Relaxed structures: I4/mcm Hf2Si(001) on I-42m V3S(110)

2 cells of Hf2Si(001) on 3 of V3S(110), with [1-10] along [1-13]; the film is strained by +3.7% and +1.5% in the plane and −1.2% along its normal. The learned potential PET-MAD placed the film on the substrate, for up to three pairs of terminations. DFT then relaxed up to 6 Å on each side of the interface, with the rest of the substrate held and the rest of the film rigid, and the same atoms of each slab alone.

The interface (40 Hf, 24 S, 20 Si and 72 V atoms), relaxed in r2SCAN+rVV10:
156
Lattice="6.7818 6.6343 0 -6.7818 6.6343 0 0 0 38.4" pbc="T T F"
V -3.554 6.63 6.884
V 0.967 6.63 6.884
V 5.488 6.63 6.884
S 0.061 1.863 7.016
S -2.196 4.764 7.012
S 2.325 4.764 7.012
S -2.2 8.497 7.016
S 2.321 8.497 7.016
S 0.064 11.399 7.012
V -2.222 2.426 7.184
V 2.299 2.426 7.184
V 0.041 4.202 7.189
V 0.038 9.06 7.184
V -2.219 10.836 7.189
V 2.302 10.836 7.189
V -5.602 6.63 7.979
V -1.081 6.63 7.979
V 3.44 6.63 7.979
V -1.141 1.239 9.223
V 1.056 2.585 9.233
V -1.206 4.04 9.24
V 3.315 4.04 9.24
V -3.401 5.39 9.224
V 1.12 5.39 9.224
V -3.402 7.873 9.223
V 1.119 7.873 9.223
V -1.205 9.22 9.233
V 3.316 9.22 9.233
V 1.054 10.674 9.24
V -1.14 12.025 9.224
V -5.555 6.633 10.453
V -1.034 6.633 10.453
V 3.487 6.633 10.453
S 0.015 1.897 11.172
S -2.244 4.738 11.177
S 2.277 4.738 11.177
S -2.246 8.531 11.172
S 2.276 8.531 11.172
S 0.016 11.373 11.177
V -2.261 2.373 11.58
V 2.261 2.373 11.58
V 0 4.261 11.58
V 0 9.007 11.58
V -2.261 10.896 11.58
V 2.261 10.896 11.58
V -3.354 6.634 11.864
V 1.167 6.634 11.864
V 5.689 6.634 11.864
V -5.614 6.634 13.185
V -1.093 6.634 13.185
V 3.428 6.634 13.185
V -0.005 2.378 13.496
V -2.271 4.257 13.518
V 2.287 4.263 13.472
V -2.275 9.013 13.489
V 2.292 9.006 13.491
V 0.01 10.902 13.497
S 0.023 4.748 13.877
S 4.548 4.747 13.919
S 0.015 8.527 13.876
S 4.551 8.524 13.944
S -4.528 4.699 13.984
S -4.537 8.562 13.952
V -3.347 6.636 14.635
V 1.212 6.635 14.628
V 5.741 6.639 14.69
V 1.096 3.93 15.746
V -1.203 5.401 15.782
V 3.348 5.449 15.828
V -1.208 7.86 15.772
V -3.411 9.28 15.846
V 1.117 9.289 15.758
V 1.074 1.18 15.868
V -1.218 2.613 15.935
V 3.377 7.872 15.888
V -1.17 10.655 15.853
V 1.116 12.057 15.934
V -3.427 4.061 15.959
V -3.33 6.592 17.13
V 1.165 6.644 17.112
V 5.708 6.681 17.247
S 0.052 4.67 17.655
S -0.048 8.551 17.66
S 4.483 4.798 17.792
S -4.406 8.515 17.809
S 4.53 8.519 18.047
V 2.125 9.175 17.995
V -0.038 10.85 17.998
V 0.149 2.415 18.088
V 2.31 4.201 18.051
V -1.195 6.564 18.145
S -4.402 4.791 18.215
V -2.092 4.13 18.266
V -2.168 9.104 18.293
V 3.115 6.732 18.412
V -5.654 6.68 18.527
Hf 0.56 4.715 20.183
Hf -0.143 7.936 20.166
Hf -0.795 1.153 20.305
Hf -2.829 5.892 20.259
Hf 4.064 5.351 20.356
Hf -4.244 9.031 20.354
Hf 2.918 8.963 20.457
Hf 0.692 11.003 20.485
Si -1.683 3.575 21.427
Si -5.202 6.751 21.391
Si 1.848 6.679 21.547
Si -1.676 9.858 21.499
Hf 0.599 2.404 22.818
Hf -4.001 4.502 22.821
Hf -2.808 7.744 22.842
Hf -0.633 12.309 22.838
Hf 2.769 4.393 22.861
Hf -0.614 5.744 22.851
Hf 4.08 7.77 22.853
Hf 0.678 8.993 22.861
Si -1.691 3.447 24.1
Si -5.103 6.743 24.121
Si 1.724 6.714 24.109
Si -1.685 10.02 24.106
Hf -0.621 1.129 25.368
Hf 0.639 4.439 25.371
Hf -2.751 5.7 25.369
Hf 4.031 5.7 25.369
Hf -0.621 7.763 25.368
Hf -4.008 9.014 25.367
Hf 2.773 9.014 25.367
Hf 0.639 11.073 25.371
Si -1.687 3.412 26.643
Si -5.077 6.73 26.641
Si 1.705 6.73 26.641
Si -1.687 10.046 26.643
Hf 0.642 2.388 27.93
Hf -4.017 4.437 27.934
Hf 2.764 4.437 27.934
Hf -0.625 5.705 27.931
Hf -2.748 7.753 27.933
Hf 4.034 7.753 27.933
Hf 0.642 9.022 27.93
Hf -0.625 12.339 27.931
Si -1.686 3.412 29.177
Si -5.079 6.731 29.177
Si 1.702 6.731 29.177
Si -1.686 10.047 29.177
Hf -0.536 1.204 30.479
Hf 0.555 4.517 30.477
Hf -2.837 5.626 30.473
Hf 3.944 5.626 30.473
Hf -0.536 7.838 30.479
Hf -3.93 8.943 30.477
Hf 2.852 8.943 30.477
Hf 0.555 11.152 30.477
Si -1.687 3.416 31.591
Si -5.076 6.732 31.592
Si 1.706 6.732 31.592
Si -1.687 10.05 31.591

The strained slab of I4/mcm Hf2Si(001) alone (40 Hf and 20 Si atoms), relaxed in r2SCAN+rVV10:
60
Lattice="6.7818 6.6343 0 -6.7818 6.6343 0 0 0 25.6" pbc="T T F"
Hf -0.594 1.142 7.2
Hf 0.657 4.458 7.201
Hf -2.733 5.701 7.201
Hf 4.049 5.701 7.201
Hf -0.595 7.777 7.2
Hf -3.988 9.016 7.2
Hf 2.794 9.016 7.2
Hf 0.657 11.092 7.201
Si -1.665 3.421 8.284
Si -5.056 6.737 8.284
Si 1.726 6.737 8.284
Si -1.665 10.055 8.284
Hf 0.663 2.39 9.608
Hf -3.993 4.451 9.608
Hf 2.789 4.451 9.608
Hf -0.602 5.707 9.608
Hf -2.728 7.768 9.608
Hf 4.054 7.768 9.608
Hf 0.663 9.024 9.608
Hf -0.602 12.342 9.608
Si -1.665 3.422 10.921
Si -5.056 6.737 10.922
Si 1.725 6.737 10.922
Si -1.665 10.056 10.921
Hf -0.6 1.138 12.185
Hf 0.66 4.448 12.187
Hf -2.73 5.709 12.185
Hf 4.051 5.709 12.185
Hf -0.6 7.772 12.185
Hf -3.988 9.023 12.184
Hf 2.794 9.023 12.184
Hf 0.66 11.082 12.187
Si -1.666 3.42 13.459
Si -5.056 6.739 13.458
Si 1.725 6.739 13.458
Si -1.666 10.055 13.459
Hf 0.662 2.397 14.747
Hf -0.604 5.714 14.748
Hf 0.662 9.031 14.747
Hf -0.604 12.348 14.748
Hf -3.997 4.446 14.751
Hf 2.785 4.446 14.751
Hf -2.728 7.762 14.75
Hf 4.054 7.762 14.75
Si -1.665 3.421 15.994
Si -5.059 6.739 15.994
Si 1.723 6.739 15.994
Si -1.665 10.056 15.994
Hf -0.516 1.212 17.296
Hf 0.576 4.526 17.293
Hf -2.817 5.635 17.29
Hf 3.965 5.635 17.29
Hf -0.516 7.847 17.296
Hf -3.91 8.952 17.294
Hf 2.872 8.952 17.294
Hf 0.576 11.16 17.293
Si -1.666 3.425 18.408
Si -5.055 6.741 18.408
Si 1.726 6.741 18.408
Si -1.667 10.059 18.408

The interface (40 Hf, 24 S, 20 Si and 72 V atoms), relaxed in r2SCAN+rVV10:
156
Lattice="6.7818 6.6343 0 -6.7818 6.6343 0 0 0 38.4" pbc="T T F"
V -3.554 6.63 6.687
V 0.967 6.63 6.687
V 5.488 6.63 6.687
S 0.061 1.863 6.82
S -2.196 4.764 6.815
S 2.325 4.764 6.815
S -2.2 8.497 6.82
S 2.321 8.497 6.82
S 0.064 11.399 6.815
V -2.222 2.426 6.988
V 2.299 2.426 6.988
V 0.041 4.202 6.992
V 0.038 9.06 6.988
V -2.219 10.836 6.992
V 2.302 10.836 6.992
V -5.602 6.63 7.783
V -1.081 6.63 7.783
V 3.44 6.63 7.783
V -1.141 1.239 9.027
V 1.056 2.585 9.037
V -1.206 4.04 9.044
V 3.315 4.04 9.044
V -3.401 5.39 9.028
V 1.12 5.39 9.028
V -3.402 7.873 9.027
V 1.119 7.873 9.027
V -1.205 9.22 9.037
V 3.316 9.22 9.037
V 1.054 10.674 9.044
V -1.14 12.025 9.028
V -5.555 6.633 10.257
V -1.034 6.633 10.257
V 3.487 6.633 10.257
S 0.015 1.897 10.976
S -2.244 4.738 10.981
S 2.277 4.738 10.981
S -2.246 8.531 10.976
S 2.276 8.531 10.976
S 0.016 11.373 10.981
V -2.261 2.373 11.384
V 2.261 2.373 11.384
V 0 4.261 11.384
V 0 9.007 11.384
V -2.261 10.896 11.384
V 2.261 10.896 11.384
V -3.354 6.634 11.667
V 1.167 6.634 11.667
V 5.689 6.634 11.667
V -5.614 6.634 12.989
V -1.093 6.634 12.989
V 3.428 6.634 12.989
V 0.002 2.403 13.305
V -2.277 4.275 13.333
V 2.253 4.285 13.304
V -2.254 9.028 13.27
V 2.282 9.004 13.288
V -0.009 10.914 13.289
S -4.497 8.545 13.675
S 0.009 8.538 13.682
S 4.543 8.551 13.741
S -4.509 4.682 13.788
S -0.014 4.741 13.761
S 4.52 4.719 13.78
V -3.362 6.644 14.422
V 1.188 6.647 14.446
V 5.687 6.656 14.471
V 1.131 9.379 15.53
V 1.002 12.15 15.542
V 1.055 1.357 15.572
V -1.238 7.873 15.563
V -3.412 9.362 15.569
V -1.247 2.747 15.704
V 1.081 4.066 15.688
V -1.23 5.456 15.682
V 3.359 5.466 15.695
V 3.341 7.915 15.668
V -1.176 10.67 15.734
V -3.529 4.192 15.905
V -3.304 6.71 16.928
V 1.112 6.72 16.874
V 5.743 6.702 16.998
S -0.102 8.696 17.362
S -4.495 8.715 17.471
S -0.022 4.818 17.634
V -5.561 6.5 17.724
S 4.589 8.631 17.706
S 4.628 4.836 17.813
V 2.264 9.097 17.942
V 0.178 10.852 17.919
V 0.105 2.576 18.022
V 2.29 4.405 18.05
V -2.297 9.135 18.041
V 3.323 6.738 18.146
V -2.205 4.269 18.188
V -1.168 6.789 18.226
S -4.399 4.734 18.571
Si 1.122 7.355 19.363
Si 0.732 0.946 19.664
Hf -3.473 6.445 20.279
Hf -1.622 1.821 20.383
Hf -0.098 5.073 20.359
Hf 2.186 2.999 20.535
Hf -1.231 8.529 20.542
Hf -0.33 11.88 20.457
Hf 1.953 9.727 20.603
Hf 3.179 6.176 20.723
Si -2.437 4.135 21.637
Si 0.953 7.37 21.827
Si -2.405 10.664 21.842
Si -5.837 7.397 21.907
Hf -0.174 3.048 23.035
Hf -4.747 5.145 23.027
Hf -1.357 6.348 23.033
Hf 3.27 8.452 23.048
Hf 1.994 5.069 23.097
Hf 5.396 6.362 23.097
Hf -3.481 8.408 23.084
Hf -0.09 9.697 23.091
Si -2.447 4.092 24.31
Si 0.947 7.389 24.341
Si -2.432 10.708 24.346
Si -5.837 7.408 24.362
Hf -1.378 1.796 25.592
Hf 2.016 3.047 25.591
Hf -0.118 5.106 25.595
Hf -3.508 6.367 25.593
Hf 3.273 6.367 25.593
Hf -1.378 8.43 25.592
Hf 2.016 9.681 25.591
Hf -0.118 11.74 25.595
Si -5.832 7.395 26.843
Si 0.95 7.395 26.843
Si -2.442 4.08 26.892
Si -2.442 10.714 26.892
Hf -0.121 3.06 28.166
Hf -4.765 5.099 28.17
Hf 2.017 5.099 28.17
Hf -1.387 6.362 28.167
Hf 5.395 6.362 28.167
Hf -3.498 8.429 28.167
Hf 3.284 8.429 28.167
Hf -0.121 9.695 28.166
Si -5.836 7.397 29.365
Si 0.946 7.397 29.365
Si -2.44 4.08 29.511
Si -2.441 10.714 29.511
Hf -1.278 1.794 30.607
Hf 2.03 2.95 30.61
Hf -0.129 5.207 30.613
Hf -3.617 6.367 30.61
Hf 3.165 6.367 30.61
Hf -1.278 8.428 30.607
Hf 2.03 9.585 30.61
Hf -0.129 11.841 30.613
Si -5.836 7.403 31.816
Si 0.946 7.403 31.816

The strained slab of I4/mcm Hf2Si(001) alone (40 Hf and 20 Si atoms), relaxed in r2SCAN+rVV10:
60
Lattice="6.7818 6.6343 0 -6.7818 6.6343 0 0 0 25.6" pbc="T T F"
Si -5.853 7.41 6.591
Si 0.929 7.41 6.591
Hf -1.329 1.807 7.79
Hf 2.001 3 7.792
Hf -0.142 5.187 7.793
Hf -3.594 6.38 7.79
Hf 3.188 6.38 7.79
Hf -1.329 8.442 7.79
Hf 2.001 9.635 7.792
Hf -0.142 11.821 7.793
Si -2.462 4.094 8.867
Si -2.462 10.728 8.868
Si -5.852 7.411 9.003
Si 0.93 7.411 9.003
Hf -0.139 3.063 10.225
Hf -4.784 5.124 10.225
Hf 1.998 5.124 10.226
Hf -1.396 6.376 10.226
Hf 5.385 6.376 10.226
Hf -3.526 8.446 10.226
Hf 3.255 8.446 10.226
Hf -0.139 9.697 10.225
Si -2.462 4.095 11.537
Si -2.461 10.729 11.537
Si -5.853 7.41 11.551
Si 0.929 7.41 11.551
Hf -1.397 1.811 12.797
Hf 1.997 3.062 12.796
Hf -0.137 5.121 12.8
Hf -3.527 6.382 12.798
Hf 3.255 6.382 12.798
Hf -1.397 8.445 12.797
Hf 1.997 9.696 12.796
Hf -0.137 11.755 12.8
Si -5.851 7.41 14.048
Si 0.931 7.41 14.048
Si -2.461 4.095 14.097
Si -2.461 10.729 14.097
Hf -0.14 3.076 15.371
Hf -4.783 5.114 15.375
Hf 1.998 5.114 15.375
Hf -1.405 6.377 15.372
Hf 5.376 6.377 15.372
Hf -3.517 8.444 15.372
Hf 3.265 8.444 15.372
Hf -0.14 9.71 15.371
Si -5.855 7.412 16.57
Si 0.927 7.412 16.57
Si -2.459 4.095 16.716
Si -2.459 10.73 16.716
Hf -1.297 1.809 17.812
Hf 2.011 2.965 17.815
Hf -0.148 5.222 17.818
Hf -3.636 6.383 17.815
Hf 3.146 6.383 17.815
Hf -1.297 8.443 17.812
Hf 2.011 9.6 17.815
Hf -0.148 11.857 17.818
Si -5.855 7.418 19.021
Si 0.927 7.418 19.021

The interface (40 Hf, 24 S, 20 Si and 72 V atoms), relaxed in r2SCAN+rVV10:
156
Lattice="6.7818 6.6343 0 -6.7818 6.6343 0 0 0 38.4" pbc="T T F"
V -3.554 6.63 7.133
V 0.967 6.63 7.133
V 5.488 6.63 7.133
S 0.061 1.863 7.265
S -2.196 4.764 7.261
S 2.325 4.764 7.261
S -2.2 8.497 7.265
S 2.321 8.497 7.265
S 0.064 11.399 7.261
V -2.222 2.426 7.433
V 2.299 2.426 7.433
V 0.041 4.202 7.438
V 0.038 9.06 7.433
V -2.219 10.836 7.438
V 2.302 10.836 7.438
V -5.602 6.63 8.228
V -1.081 6.63 8.228
V 3.44 6.63 8.228
V -1.141 1.239 9.472
V 1.056 2.585 9.482
V -1.206 4.04 9.489
V 3.315 4.04 9.489
V -3.401 5.39 9.473
V 1.12 5.39 9.473
V -3.402 7.873 9.472
V 1.119 7.873 9.472
V -1.205 9.22 9.482
V 3.316 9.22 9.482
V 1.054 10.674 9.489
V -1.14 12.025 9.473
V -5.555 6.633 10.702
V -1.034 6.633 10.702
V 3.487 6.633 10.702
S 0.015 1.897 11.421
S -2.244 4.738 11.426
S 2.277 4.738 11.426
S -2.246 8.531 11.421
S 2.276 8.531 11.421
S 0.016 11.373 11.426
V -2.261 2.373 11.829
V 2.261 2.373 11.829
V 0 4.261 11.829
V 0 9.007 11.829
V -2.261 10.896 11.829
V 2.261 10.896 11.829
V -3.354 6.634 12.112
V 1.167 6.634 12.112
V 5.689 6.634 12.112
V -5.614 6.634 13.434
V -1.093 6.634 13.434
V 3.428 6.634 13.434
V 0.005 2.357 13.735
V 2.274 4.247 13.729
V -2.261 4.26 13.732
V 0.026 10.878 13.742
V -2.251 8.991 13.753
V 2.242 8.999 13.753
S 4.55 4.744 14.117
S -4.501 4.733 14.161
S -0.002 4.712 14.164
S -4.511 8.539 14.182
S -0.002 8.547 14.237
S 4.524 8.552 14.175
V -3.329 6.62 14.922
V 1.181 6.621 14.882
V 5.701 6.638 14.901
V -3.39 3.9 16.046
V 1.203 3.937 15.993
V 3.345 5.37 16.027
V -1.2 10.629 16.041
V 1.094 1.167 16.094
V -1.083 2.662 16.054
V -1.229 5.445 16.054
V 3.321 7.813 16.06
V -3.39 9.211 16.107
V 1.072 12.029 16.062
V -1.165 7.875 16.185
V 1.095 9.241 16.2
V -3.327 6.563 17.429
V 1.165 6.564 17.353
V 5.74 6.588 17.383
S -0.049 4.54 17.78
S -4.494 4.561 17.929
S 4.534 8.578 17.903
S -4.51 8.53 18.003
S 4.505 4.711 18.066
V -0.091 10.676 18.179
S 0.019 8.353 18.295
V 3.303 6.603 18.367
V 0.079 2.258 18.513
V 2.276 4.22 18.497
V -2.261 9.084 18.528
V -2.187 4.124 18.828
V -1.083 6.403 18.816
V -5.631 6.539 18.755
V 2.226 8.981 18.755
Si -3.067 7.233 20
Si 0.342 4.244 20.152
Si 0.894 11.002 20.248
Si 3.934 7.801 20.279
Hf 5.031 5.325 20.889
Hf -0.663 8.689 20.992
Hf 1.629 6.485 21.057
Hf 2.765 3.082 21.175
Hf -0.577 2.005 21.386
Hf -1.746 5.328 21.427
Hf -5.191 6.571 21.528
Hf 2.937 9.896 21.481
Si 0.547 4.265 22.576
Si 3.883 7.52 22.601
Si -2.837 7.59 22.562
Si 0.475 10.872 22.583
Hf 1.6 1.982 23.823
Hf 2.839 5.274 23.763
Hf 6.205 6.522 23.804
Hf -0.528 6.559 23.836
Hf 1.564 8.589 23.818
Hf -1.814 9.857 23.768
Hf -1.793 3.217 23.879
Hf -3.918 5.293 23.887
Si 0.539 4.264 25.12
Si 3.89 7.542 25.117
Si -2.848 7.593 25.101
Si 0.492 10.874 25.12
Hf -0.547 1.96 26.359
Hf 2.845 3.22 26.357
Hf -1.807 5.284 26.357
Hf 4.975 5.284 26.357
Hf -5.194 6.535 26.356
Hf 1.587 6.535 26.356
Hf -0.547 8.594 26.359
Hf 2.845 9.855 26.357
Si 0.521 4.249 27.644
Si -2.871 7.567 27.645
Si 3.911 7.567 27.645
Si 0.521 10.884 27.644
Hf 1.587 1.965 28.941
Hf -1.802 3.218 28.939
Hf -3.942 5.283 28.939
Hf 2.84 5.283 28.939
Hf -0.55 6.536 28.938
Hf 6.232 6.536 28.938
Hf 1.587 8.599 28.941
Hf -1.802 9.852 28.939
Si 0.518 4.249 30.195
Si -2.872 7.567 30.195
Si 3.91 7.567 30.195
Si 0.518 10.883 30.195
Hf -0.58 1.992 31.343
Hf 2.816 3.199 31.341
Hf -1.777 5.309 31.346
Hf 5.005 5.309 31.346
Hf -5.168 6.505 31.344
Hf 1.614 6.505 31.344
Hf -0.58 8.626 31.343
Hf 2.816 9.833 31.341

The strained slab of I4/mcm Hf2Si(001) alone (40 Hf and 20 Si atoms), relaxed in r2SCAN+rVV10:
60
Lattice="6.7818 6.6343 0 -6.7818 6.6343 0 0 0 25.6" pbc="T T F"
Si 0.542 4.255 7.22
Si -2.849 7.573 7.22
Si 3.933 7.573 7.22
Si 0.542 10.889 7.22
Hf -0.591 2.029 8.351
Hf 2.8 3.165 8.351
Hf -1.715 5.346 8.351
Hf 5.066 5.346 8.351
Hf -5.105 6.481 8.351
Hf 1.676 6.482 8.351
Hf -0.591 8.663 8.351
Hf 2.8 9.799 8.351
Si 0.543 4.255 9.616
Si -2.849 7.573 9.616
Si 3.933 7.573 9.616
Si 0.543 10.889 9.616
Hf 1.603 1.965 10.856
Hf -1.788 3.228 10.856
Hf -3.909 5.282 10.856
Hf 2.873 5.282 10.856
Hf -0.517 6.546 10.856
Hf 6.264 6.546 10.855
Hf 1.602 8.599 10.856
Hf -1.788 9.863 10.856
Si 0.541 4.254 12.172
Si -2.849 7.573 12.171
Si 3.933 7.573 12.171
Si 0.541 10.889 12.172
Hf -0.524 1.965 13.413
Hf 2.868 3.226 13.411
Hf -1.784 5.289 13.411
Hf 4.998 5.289 13.411
Hf -5.172 6.54 13.409
Hf 1.61 6.54 13.409
Hf -0.524 8.599 13.413
Hf 2.868 9.86 13.411
Si 0.544 4.254 14.698
Si -2.848 7.572 14.699
Si 3.934 7.572 14.699
Si 0.544 10.889 14.698
Hf 1.61 1.97 15.994
Hf -1.779 3.223 15.992
Hf -3.919 5.288 15.993
Hf 2.863 5.288 15.993
Hf -0.527 6.541 15.992
Hf 6.255 6.541 15.992
Hf 1.61 8.604 15.994
Hf -1.779 9.857 15.992
Si 0.541 4.254 17.248
Si -2.849 7.572 17.249
Si 3.933 7.572 17.249
Si 0.541 10.888 17.248
Hf -0.557 1.997 18.397
Hf 2.839 3.204 18.394
Hf -1.754 5.314 18.399
Hf 5.028 5.314 18.399
Hf -5.145 6.51 18.398
Hf 1.637 6.51 18.398
Hf -0.557 8.631 18.397
Hf 2.839 9.838 18.394
